Crystal record: CaMoSe2Cl (I-4m2)

CaMoSe2Cl was modelled from CaMoS2Cl (I-4m2; itself a randomly generated crystal) by replacing S by Se.

We optimised the atoms and lattice with plane-wave LDA in Quantum ESPRESSO, keeping the symmetry. For comparison we relaxed it with the machine-learned potential PET-OMat-S.

Computing times, on virtual CPUs of a shared server
Method | k-points | One run
LDA (Quantum ESPRESSO) | 10×10×10 | 2 min on 8 CPUs
r2SCAN (VASP) | 10×10×10 | not given
PET-OMat-S | n/a | under 1 s on 1 CPU
One run is the wall time to compute the 5-atom cell from scratch, at fixed geometry with those k-points, plus any analysis of its bands, orbitals and charges, which differs between methods.

A machine-learned potential finds that this structure, once disturbed, distorts and gains at least 252 meV per atom. The density of states is a broadened average over interpolated bands, and can be 20% or more from the value at the Fermi level itself.

Tetragonal, I-4m2 (No. 119), with a = 3.870 Å, c = 16.692 Å
Se 4f (1/2, 0, 0.0821)
Cl 2c (0, 1/2, 1/4)
Ca 2d (1/2, 0, 1/4)
Mo 2b (0, 0, 1/2)

Property | LDA | PET-OMat-S
Formation energy (eV/atom) | −0.941 | −0.941
Volume per atom (Å³) | 25.00 | 27.37
Bulk modulus (GPa) | n/a | 40
Density of states at E_F (states/eV per atom) | 0.56 | n/a

It has no band gap in LDA, and the states at the Fermi level are mainly Mo d.

At 0 K, PET-OMat-S finds a vibration that is very soft or unstable.